Relaxed structures from a DFT study of Ru (P63/mmc); in compression along [10-10]

They can include metastable forms, forms that only their symmetry keeps from distorting, and reference structures, such as a clean host or a free molecule. Many lattices were held, and may come from another functional.

The crystal (Ru), relaxed in r2SCAN with its compressive strain held at 0.8% and its other strains free:
{"group": "Cmcm", "cell": {"a": 2.71, "b": 4.646, "c": 4.267}, "sites": [["Ru", "4c", 0, 0.1671, 0.25]]}

The crystal (Ru), relaxed in r2SCAN with its compressive strain held at 2% and its other strains free:
{"group": "Cmcm", "cell": {"a": 2.72, "b": 4.59, "c": 4.277}, "sites": [["Ru", "4c", 0, 0.3323, 0.75]]}

The crystal (Ru), relaxed in r2SCAN with its compressive strain held at 4% and its other strains free:
{"group": "Cmcm", "cell": {"a": 2.738, "b": 4.496, "c": 4.293}, "sites": [["Ru", "4c", 0, 0.3312, 0.75]]}

The crystal (Ru), relaxed in r2SCAN with its compressive strain held at 6% and its other strains free:
{"group": "Cmcm", "cell": {"a": 2.761, "b": 4.403, "c": 4.308}, "sites": [["Ru", "4c", 0, 0.3297, 0.75]]}

The crystal (Ru), relaxed in r2SCAN with its compressive strain held at 8% and its other strains free:
{"group": "Cmcm", "cell": {"a": 2.792, "b": 4.309, "c": 4.32}, "sites": [["Ru", "4c", 0, 0.3276, 0.75]]}

The crystal (Ru), relaxed in r2SCAN with its compressive strain held at 10% and its other strains free:
{"group": "Cmcm", "cell": {"a": 2.838, "b": 4.215, "c": 4.328}, "sites": [["Ru", "4c", 0, 0.3252, 0.75]]}

The crystal (Ru), relaxed in r2SCAN with its compressive strain held at 12% and its other strains free:
{"group": "Cmcm", "cell": {"a": 2.916, "b": 4.122, "c": 4.319}, "sites": [["Ru", "4c", 0, 0.3216, 0.75]]}

The crystal (Ru), relaxed in r2SCAN with its compressive strain held at 12.75% and its other strains free:
{"group": "Cmcm", "cell": {"a": 2.966, "b": 4.087, "c": 4.304}, "sites": [["Ru", "4c", 0, 0.3195, 0.75]]}

The crystal (Ru), relaxed in r2SCAN with its compressive strain held at 12.25% and its other strains free:
{"group": "Cmcm", "cell": {"a": 2.931, "b": 4.11, "c": 4.315}, "sites": [["Ru", "4c", 0, 0.321, 0.75]]}

The crystal (Ru), relaxed in r2SCAN with its compressive strain held at 12.5% and its other strains free:
{"group": "Cmcm", "cell": {"a": 2.955, "b": 4.098, "c": 4.305}, "sites": [["Ru", "4c", 0, 0.3199, 0.75]]}

The crystal (Ru), relaxed in r2SCAN with its compressive strain held at 11% and its other strains free:
{"group": "Cmcm", "cell": {"a": 2.87, "b": 4.169, "c": 4.328}, "sites": [["Ru", "4c", 0, 0.3237, 0.75]]}

The crystal (Ru), relaxed in PBEsol with its compressive strain held at 0.8% and its other strains free:
{"group": "Cmcm", "cell": {"a": 2.698, "b": 4.625, "c": 4.254}, "sites": [["Ru", "4c", 0, 0.1671, 0.25]]}

The crystal (Ru), relaxed in PBEsol with its compressive strain held at 2% and its other strains free:
{"group": "Cmcm", "cell": {"a": 2.707, "b": 4.569, "c": 4.264}, "sites": [["Ru", "4c", 0, 0.1678, 0.75]]}

The crystal (Ru), relaxed in PBEsol with its compressive strain held at 4% and its other strains free:
{"group": "Cmcm", "cell": {"a": 2.726, "b": 4.476, "c": 4.279}, "sites": [["Ru", "4c", 0, 0.1689, 0.25]]}

The crystal (Ru), relaxed in PBEsol with its compressive strain held at 6% and its other strains free:
{"group": "Cmcm", "cell": {"a": 2.749, "b": 4.383, "c": 4.294}, "sites": [["Ru", "4c", 0, 0.1705, 0.25]]}

The crystal (Ru), relaxed in PBEsol with its compressive strain held at 8% and its other strains free:
{"group": "Cmcm", "cell": {"a": 2.78, "b": 4.289, "c": 4.306}, "sites": [["Ru", "4c", 0, 0.1725, 0.25]]}

The crystal (Ru), relaxed in PBEsol with its compressive strain held at 10% and its other strains free:
{"group": "Cmcm", "cell": {"a": 2.826, "b": 4.196, "c": 4.313}, "sites": [["Ru", "4c", 0, 0.1749, 0.25]]}

The crystal (Ru), relaxed in PBEsol with its compressive strain held at 12% and its other strains free:
{"group": "Cmcm", "cell": {"a": 2.903, "b": 4.103, "c": 4.303}, "sites": [["Ru", "4c", 0, 0.1785, 0.25]]}

The crystal (Ru), relaxed in PBEsol with its compressive strain held at 12.75% and its other strains free:
{"group": "Cmcm", "cell": {"a": 2.954, "b": 4.068, "c": 4.288}, "sites": [["Ru", "4c", 0, 0.1807, 0.25]]}

The crystal (Ru), relaxed in PBEsol with its compressive strain held at 12.5% and its other strains free:
{"group": "Cmcm", "cell": {"a": 2.941, "b": 4.08, "c": 4.29}, "sites": [["Ru", "4c", 0, 0.1802, 0.75]]}

The crystal (Ru), relaxed in PBEsol with its compressive strain held at 11.48% and its other strains free:
{"group": "Cmcm", "cell": {"a": 2.878, "b": 4.127, "c": 4.309}, "sites": [["Ru", "4c", 0, 0.1772, 0.25]]}

The crystal (Ru), relaxed in RPBE with its compressive strain held at 0.8% and its other strains free:
{"group": "Cmcm", "cell": {"a": 2.741, "b": 4.699, "c": 4.318}, "sites": [["Ru", "4c", 0, 0.1671, 0.25]]}

The crystal (Ru), relaxed in RPBE with its compressive strain held at 2% and its other strains free:
{"group": "Cmcm", "cell": {"a": 2.75, "b": 4.642, "c": 4.328}, "sites": [["Ru", "4c", 0, 0.1677, 0.75]]}

The crystal (Ru), relaxed in RPBE with its compressive strain held at 4% and its other strains free:
{"group": "Cmcm", "cell": {"a": 2.769, "b": 4.548, "c": 4.344}, "sites": [["Ru", "4c", 0, 0.3312, 0.25]]}

The crystal (Ru), relaxed in RPBE with its compressive strain held at 6% and its other strains free:
{"group": "Cmcm", "cell": {"a": 2.792, "b": 4.453, "c": 4.358}, "sites": [["Ru", "4c", 0, 0.3298, 0.75]]}

The crystal (Ru), relaxed in RPBE with its compressive strain held at 8% and its other strains free:
{"group": "Cmcm", "cell": {"a": 2.823, "b": 4.358, "c": 4.37}, "sites": [["Ru", "4c", 0, 0.1722, 0.25]]}

The crystal (Ru), relaxed in RPBE with its compressive strain held at 10% and its other strains free:
{"group": "Cmcm", "cell": {"a": 2.869, "b": 4.263, "c": 4.377}, "sites": [["Ru", "4c", 0, 0.3254, 0.75]]}

The crystal (Ru), relaxed in RPBE with its compressive strain held at 12.5% and its other strains free:
{"group": "Cmcm", "cell": {"a": 2.984, "b": 4.145, "c": 4.357}, "sites": [["Ru", "4c", 0, 0.3205, 0.25]]}

The crystal (Ru), relaxed in RPBE with its compressive strain held at 12% and its other strains free:
{"group": "Cmcm", "cell": {"a": 2.95, "b": 4.169, "c": 4.367}, "sites": [["Ru", "4c", 0, 0.1781, 0.75]]}

The crystal (Ru), relaxed in RPBE with its compressive strain held at 11.48% and its other strains free:
{"group": "Cmcm", "cell": {"a": 2.923, "b": 4.193, "c": 4.373}, "sites": [["Ru", "4c", 0, 0.3231, 0.75]]}
